Relaxed surfaces of Mo2V2O11 (P-1)

Miller indices refer to the conventional cell with roughly a = 5.4 Å, b = 5.4 Å, c = 13.2 Å, alpha = 94.8°, beta = 95.3°, gamma = 95.2°. A slab's termination, or an adsorbate's site, needn't be the most stable one. Unless it was free, the lattice is the bulk crystal's, which may come from another functional.

A (1-10) slab (12 Mo, 66 O and 12 V atoms), relaxed in r2SCAN+rVV10:
90
Lattice="7.3728 0 0 -1.7092 13.0011 0 0 0 26.5531" pbc="T T F"
O 3.778 7.614 7.155
O 0.023 7.662 7.173
O 0.643 11.191 7.232
O 3.571 11.273 7.216
V 0.055 7.589 8.73
V 3.746 7.576 8.713
Mo 3.944 11.161 8.834
O 5.728 11.155 8.823
Mo 0.369 11.171 8.871
O 1.854 3.621 9.032
O 5.587 3.626 9.015
O 1.685 0.162 9.091
O 3.635 1.856 9.074
O 1.906 7.164 9.059
O 5.592 7.207 9.118
O 3.715 9.33 9.147
O 5.708 0.166 9.208
O 0.056 5.646 9.162
O 3.754 5.633 9.17
O 0.196 9.34 9.192
O 2.04 11.397 9.53
V 1.914 5.287 9.6
V 5.605 5.289 9.605
Mo 5.282 1.843 9.722
Mo 1.693 1.831 9.777
O -0.048 2.046 9.941
O 1.905 5.208 11.177
O 5.598 5.182 11.179
O 0.069 7.528 11.229
O 3.712 7.548 11.233
O 4.327 11.169 11.201
O -0.167 11.292 11.197
O 2.191 1.764 11.412
O 5.006 1.878 11.404
O 2.031 10.943 12.691
V 0.038 7.566 12.809
V 3.731 7.555 12.812
Mo 0.3 11.136 12.832
Mo 4.076 11.133 12.885
O -0.076 1.607 13.017
O 1.901 7.241 13.226
O 5.577 7.186 13.189
O -0.028 9.291 13.157
O 3.877 9.274 13.191
O 3.589 12.93 13.199
O 3.736 5.631 13.328
O 1.76 3.598 13.362
O 5.665 3.581 13.396
O 0.06 5.687 13.364
O 0.339 12.943 13.354
O 5.713 11.265 13.536
Mo 1.561 1.739 13.668
Mo 5.337 1.737 13.721
V 1.906 5.318 13.741
V 5.599 5.306 13.744
O 3.607 1.929 13.863
O 0.631 10.994 15.149
O 3.446 11.108 15.141
O 1.925 5.324 15.32
O 5.568 5.344 15.324
O 5.804 1.58 15.356
O 1.31 1.703 15.352
O 0.039 7.69 15.374
O 3.732 7.664 15.376
O 5.685 10.826 16.612
Mo 0.355 11.03 16.831
Mo 3.944 11.041 16.776
V 0.032 7.584 16.948
O 3.597 1.475 17.024
V 3.723 7.586 16.953
O -0.07 12.706 17.345
O 1.922 3.542 17.407
O 5.441 3.533 17.361
O 0.045 5.665 17.435
O 1.883 7.239 17.383
O 5.581 7.226 17.391
O 3.731 5.708 17.494
O 0.051 9.246 17.538
O 3.783 9.251 17.522
O 2.002 11.016 17.479
O 3.952 12.71 17.462
O -0.091 1.717 17.73
Mo 1.694 1.711 17.72
Mo 5.268 1.701 17.682
V 1.892 5.296 17.84
V 5.582 5.283 17.823
O 2.066 1.599 19.337
O 4.994 1.681 19.322
O 5.614 5.21 19.38
O 1.859 5.258 19.398

A (1-10) slab (20 Mo, 110 O and 20 V atoms), relaxed in r2SCAN+rVV10 with the first 56 atoms held:
150
Lattice="7.3728 0 0 -1.7092 13.0011 0 0 0 34.4861" pbc="T T F"
O 0.06 5.677 13.332
O 3.893 9.299 13.346
O 0.373 12.946 13.407
Mo 1.531 1.741 13.606
V 1.911 5.284 13.646
O 5.729 11.32 13.606
Mo 5.312 1.736 13.66
V 5.6 5.283 13.657
O 3.591 1.955 13.826
O 1.935 5.207 15.227
O 5.554 5.283 15.24
O 0.696 11.003 15.233
O 3.511 11.206 15.223
O 5.799 1.601 15.297
O 1.242 1.804 15.287
O 3.756 7.525 15.279
O 0.003 7.6 15.293
O 5.72 10.853 16.693
O 3.581 1.487 16.914
V 0.027 7.524 16.874
V 3.71 7.525 16.862
Mo 0.407 11.067 16.913
Mo 3.998 11.071 16.859
O -0.145 12.863 17.113
O 5.417 3.509 17.174
O 0.037 5.553 17.23
O 1.878 7.13 17.187
O 3.628 9.253 17.226
O 1.983 3.49 17.26
O 3.733 5.613 17.299
O 5.574 7.19 17.256
O 0.193 9.235 17.312
O 4.046 12.881 17.373
Mo 1.612 1.672 17.627
Mo 5.204 1.676 17.573
V 1.901 5.219 17.624
V 5.584 5.219 17.612
O 2.029 11.256 17.572
O -0.109 1.89 17.793
O 5.608 5.143 19.194
O 1.855 5.219 19.207
O 0.056 7.46 19.246
O 4.369 10.939 19.199
O -0.189 11.142 19.189
O 2.1 1.537 19.263
O 4.915 1.74 19.253
O 3.676 7.536 19.259
O 2.02 10.788 20.66
V 0.01 7.46 20.829
V 3.7 7.459 20.84
Mo 0.299 11.007 20.826
O -0.118 1.423 20.88
Mo 4.08 11.003 20.88
O 1.718 3.444 21.14
O 3.528 12.799 21.079
O 5.551 7.066 21.154
O 3.796 7.631 7.162
O 0.01 7.717 7.197
O 3.599 11.286 7.239
O 0.659 11.157 7.259
V 3.749 7.595 8.721
V 0.055 7.613 8.752
O 5.74 11.15 8.867
Mo 0.385 11.175 8.898
Mo 3.957 11.17 8.86
O 1.677 0.169 9.042
O 3.641 1.854 9.032
O 1.871 3.638 9.045
O 5.582 3.647 9.01
O 1.909 7.181 9.054
O 5.595 7.23 9.139
O 5.726 0.173 9.219
O 0.058 5.664 9.152
O 3.759 5.659 9.184
O 3.705 9.342 9.156
O 0.213 9.352 9.245
V 1.915 5.308 9.597
V 5.611 5.309 9.604
O 2.053 11.425 9.553
Mo 1.695 1.827 9.747
Mo 5.281 1.853 9.696
O -0.043 2.061 9.916
O 5.614 5.204 11.179
O 1.895 5.255 11.175
O -0.14 11.319 11.24
O 0.082 7.557 11.253
O 3.699 7.658 11.288
O 4.346 11.11 11.264
O 2.198 1.701 11.375
O 4.982 1.884 11.372
O 2.041 10.917 12.746
V 0.037 7.579 12.835
O -0.088 1.549 12.942
V 3.728 7.588 12.867
Mo 0.317 11.14 12.878
Mo 4.098 11.132 12.951
O 1.737 3.579 13.209
O 3.734 5.616 13.245
O 1.899 7.242 13.242
O 5.577 7.181 13.173
O -0.051 9.306 13.196
O 3.549 12.928 13.172
O 5.687 3.562 13.294
O 3.712 5.502 21.244
O 1.877 7.127 21.241
O -0.077 9.181 21.192
O 5.661 3.438 21.29
O 0.034 5.562 21.313
O 3.874 9.164 21.277
O 0.353 12.816 21.314
Mo 1.512 1.611 21.535
O 5.699 11.194 21.545
Mo 5.294 1.603 21.608
V 1.883 5.156 21.619
O 3.57 1.826 21.74
V 5.574 5.164 21.651
O 0.628 10.859 23.114
O 3.412 11.042 23.111
O 5.75 1.424 23.246
O 1.265 1.633 23.222
O 1.911 5.085 23.198
O 5.529 5.187 23.233
O -0.003 7.539 23.308
O 3.716 7.488 23.311
O 5.653 10.682 24.57
Mo 3.916 10.916 24.739
Mo 0.33 10.89 24.79
O 3.558 1.318 24.934
V 0 7.434 24.882
V 3.695 7.435 24.889
O 5.398 3.391 25.241
O 1.905 3.401 25.33
O 0.016 5.513 25.347
O 1.852 7.084 25.302
O 5.553 7.079 25.334
O -0.116 12.57 25.268
O 3.702 5.562 25.432
O 3.739 9.105 25.441
O 3.934 12.574 25.444
O 0.028 9.096 25.476
O 1.969 10.89 25.454
O -0.129 1.593 25.619
Mo 1.653 1.573 25.626
Mo 5.226 1.568 25.588
V 5.556 5.13 25.735
V 1.861 5.149 25.766
O 2.011 1.457 27.247
O 4.952 1.586 27.228
O 5.6 5.027 27.29
O 1.814 5.112 27.324
